Relaxed point defects in GeS2 (I-42d)

Each is one defect in a periodic cell, named by the atoms that it adds and removes. Nearby atoms may have rearranged, and its site needn't be the most stable one. Unless it was free, the lattice is the bulk crystal's, which may come from another functional.

Ga in place of one Ge atom (GaGe15S32, charge +1), loosely relaxed in r2SCAN:
48
Lattice="-11.3593 0 0 0 -11.3593 0 -5.6797 -5.6797 9.0138" pbc="T T T"
Ga -11.323 -11.384 0.83
S -4.381 -9.917 1.034
S -6.99 -1.444 1.014
S -6.996 -7.083 1.077
S -1.322 -7.104 1.111
S -10.044 -4.286 1.13
S -4.367 -4.275 1.076
S -9.979 -9.784 1.394
S -1.358 -1.585 1.39
Ge -5.688 -8.501 2.18
Ge -5.671 -2.842 2.167
Ge -11.38 -8.372 2.386
Ge -11.341 -3.007 2.397
S -4.258 -12.859 3.251
S -7.078 -9.841 3.285
S -4.271 -7.201 3.33
S -7.067 -4.143 3.333
S -9.951 -13.007 3.501
S -12.762 -9.723 3.505
S -9.953 -7.104 3.515
S -12.771 -4.262 3.531
Ge -2.814 -14.118 4.4
Ge -8.559 -8.595 4.412
Ge -2.973 -8.523 4.543
Ge -8.385 -14.2 4.551
S -7.169 -7.27 5.519
S -4.203 -4.109 5.481
S -7.112 -12.75 5.645
S -12.916 -12.729 5.589
S -9.817 -10.008 5.577
S -4.248 -9.981 5.629
S -13.144 -7.172 5.892
S -9.584 -4.215 5.871
Ge -14.238 -11.351 6.747
Ge -8.483 -11.366 6.744
Ge -8.371 -5.858 6.699
Ge -14.331 -5.484 6.674
S -4.942 -6.431 7.668
S -6.406 -4.906 7.683
S -9.927 -12.661 7.849
S -12.789 -10.054 7.845
S -12.855 -15.708 7.891
S -15.61 -12.673 7.905
S -7.097 -10.05 7.895
S -9.828 -6.99 7.938
Ge -11.362 -5.673 8.947
Ge -11.361 -11.358 8.958
Ge -5.683 -11.366 9.008

Ga in place of one Ge atom (GaGe31S64, charge -1), relaxed in r2SCAN:
96
Lattice="0 -11.3593 -9.0138 -11.3593 0 -9.0138 11.3593 0 -9.0138" pbc="T T T"
S -1.418 -9.807 -23.676
S -4.137 -9.93 -21.407
S 1.547 -9.941 -21.412
S -1.54 -7.096 -21.409
Ge -2.842 -11.357 -20.286
S -7.086 -10.078 -19.184
S -1.418 -10.059 -19.156
S -4.262 -6.978 -19.158
S 1.416 -6.972 -19.161
S -1.424 -4.379 -19.152
S 4.251 -10.06 -19.148
Ge -5.684 -11.358 -18.034
Ge 0.002 -5.673 -18.021
S -10.026 -9.908 -16.887
S -4.384 -9.943 -16.897
S 1.302 -9.94 -16.903
S 6.983 -9.934 -16.907
S -6.983 -7.102 -16.911
S -1.3 -7.108 -16.911
S 4.38 -7.097 -16.902
S -4.375 -4.256 -16.912
S 1.285 -4.27 -16.875
S -1.332 -1.448 -16.889
Ge -11.31 -8.534 -15.79
Ge -5.682 -8.516 -15.777
Ge 0.003 -8.517 -15.774
Ge 5.682 -8.52 -15.777
Ge -0.047 -2.822 -15.792
S 4.263 -9.817 -14.65
S -4.251 -7.214 -14.669
S 1.429 -7.222 -14.652
S -7.108 -4.144 -14.67
S 1.421 -1.551 -14.661
S -7.098 -9.809 -14.644
S -1.417 -9.81 -14.647
S -9.96 -7.199 -14.597
S 7.096 -7.219 -14.645
S -1.399 -4.155 -14.599
S 4.264 -4.138 -14.647
S -4.261 -1.549 -14.644
Ge -8.521 -8.506 -13.524
Ge -2.851 -8.521 -13.52
Ge 2.839 -8.528 -13.51
Ge 8.53 -8.521 -13.532
Ge -8.507 -2.837 -13.52
Ge -2.837 -2.85 -13.524
Ge 2.831 -2.837 -13.531
S -4.159 -9.959 -12.448
S 1.55 -9.939 -12.383
S -7.214 -7.106 -12.376
S -1.548 -7.096 -12.403
S 4.143 -7.094 -12.399
S -9.81 -4.26 -12.4
S 1.54 -4.262 -12.395
S 7.217 -4.264 -12.398
S -4.146 -4.249 -12.376
S -7.198 -1.399 -12.449
S -1.545 -1.416 -12.399
S 4.139 -1.427 -12.393
Ge -2.822 -11.31 -11.258
Ge -8.516 -5.675 -11.268
Ge -2.843 -5.681 -11.27
Ge 2.839 -5.68 -11.27
Ge 8.521 -5.678 -11.269
Ge -8.534 -0.048 -11.257
Ge 2.842 -0.001 -11.273
S -1.449 -10.027 -10.158
S -9.908 -1.328 -10.157
S 7.089 -1.278 -10.172
S -4.256 -6.982 -10.135
S 1.423 -6.979 -10.141
S -7.103 -4.375 -10.132
S -1.416 -4.385 -10.148
S 4.262 -4.38 -10.143
S -4.249 -1.298 -10.134
S 1.419 -1.299 -10.144
Ga 0.001 -11.357 -9.014
Ge -5.679 -5.679 -9.016
Ge -0.001 -5.684 -9.009
Ge 5.68 -5.679 -9.014
Ge 0.001 0.001 -9.015
Ge 5.686 0 -9.021
S -1.282 -7.086 -7.861
S -4.378 -4.261 -7.889
S 1.301 -4.249 -7.898
S -6.982 -1.423 -7.892
S -1.3 -1.418 -7.888
S 4.385 -1.414 -7.884
Ge -5.68 -2.838 -6.764
Ge -0.001 -2.841 -6.76
Ge 5.683 -2.842 -6.764
S -1.428 -4.135 -5.638
S -4.262 -1.542 -5.635
S 1.418 -1.547 -5.632
Ge -2.837 -2.83 -4.495
S -1.547 -1.418 -3.371

Ga in place of one Ge atom (GaGe31S64, atomic moments summing to 0.6 μB), relaxed in r2SCAN:
96
Lattice="0 -11.3593 -9.0138 -11.3593 0 -9.0138 11.3593 0 -9.0138" pbc="T T T"
S -1.399 -9.816 -23.652
Ge -2.83 -8.526 -22.537
S -4.135 -9.942 -21.409
S 1.546 -9.938 -21.402
S -1.546 -7.098 -21.401
Ge 2.84 -11.357 -20.272
Ge -2.841 -5.676 -20.275
Ge 2.849 -5.684 -20.267
S -7.113 -10.079 -19.156
S -1.423 -10.064 -19.151
S -4.261 -6.981 -19.155
S 4.261 -10.061 -19.14
S 1.421 -6.983 -19.147
S -1.419 -4.375 -19.148
Ge -5.685 -11.358 -18.024
Ge -5.679 -5.683 -18.023
Ge 0.002 -5.68 -18.023
Ge 5.68 -5.681 -18.02
Ga 0 -0.003 -17.961
S 6.989 -9.95 -16.887
S -10.02 -9.914 -16.854
S -4.383 -9.94 -16.9
S 1.296 -9.945 -16.893
S -6.983 -7.107 -16.907
S -1.299 -7.103 -16.899
S 4.384 -7.1 -16.888
S -4.374 -4.259 -16.909
S 1.284 -4.255 -16.887
S -1.334 -1.457 -16.853
Ge -11.309 -8.52 -15.753
Ge -5.676 -8.515 -15.773
Ge -0.006 -8.525 -15.768
Ge 5.687 -8.521 -15.768
Ge -5.681 -2.853 -15.772
Ge -0.045 -2.849 -15.75
Ge 5.672 -2.841 -15.77
S -4.257 -7.205 -14.659
S -7.104 -4.16 -14.66
S -7.088 -9.808 -14.628
S -1.432 -9.819 -14.642
S 4.264 -9.819 -14.643
S -9.953 -7.189 -14.577
S 1.415 -7.232 -14.632
S 7.102 -7.222 -14.639
S -1.406 -4.179 -14.579
S 4.257 -4.14 -14.64
S -4.27 -1.558 -14.629
S 1.4 -1.548 -14.636
Ge -8.515 -8.506 -13.506
Ge -2.855 -8.516 -13.519
Ge 2.838 -8.533 -13.505
Ge -2.843 -2.861 -13.507
Ge -8.506 -2.85 -13.52
Ge 2.83 -2.838 -13.521
Ge 8.517 -2.834 -13.507
S 1.538 -9.954 -12.388
S -4.156 -9.948 -12.417
S -7.204 -7.109 -12.361
S -1.557 -7.092 -12.395
S 4.139 -7.108 -12.386
S -9.804 -4.272 -12.392
S -4.156 -4.256 -12.363
S 1.546 -4.265 -12.386
S 7.217 -4.258 -12.386
S -7.201 -1.415 -12.427
S -1.547 -1.429 -12.389
S 4.132 -1.421 -12.389
Ge -2.829 -11.323 -11.259
Ge -2.85 -5.681 -11.253
Ge 2.839 -5.689 -11.261
Ge -8.529 -0.042 -11.266
Ge -2.843 -0.007 -11.264
S -1.415 -10.038 -10.157
S -9.945 -1.326 -10.161
S -4.256 -6.99 -10.117
S 1.418 -6.991 -10.136
S -7.106 -4.375 -10.117
S -1.423 -4.385 -10.131
S 4.26 -4.387 -10.139
S -4.265 -1.303 -10.134
S 1.418 -1.302 -10.137
S 7.118 -1.289 -10.136
Ge -0.002 -5.686 -9.009
Ge -0.001 -0.003 -9.011
Ge 5.687 -0.006 -9.01
S -1.282 -7.116 -7.877
S -4.382 -4.261 -7.876
S 1.298 -4.263 -7.884
S -6.991 -1.413 -7.875
S -1.299 -1.421 -7.879
S 4.387 -1.425 -7.884
Ge 0.003 -2.841 -6.754
S -1.42 -4.135 -5.621
S -4.267 -1.543 -5.628
S 1.426 -1.547 -5.627
S -1.544 -1.414 -3.373
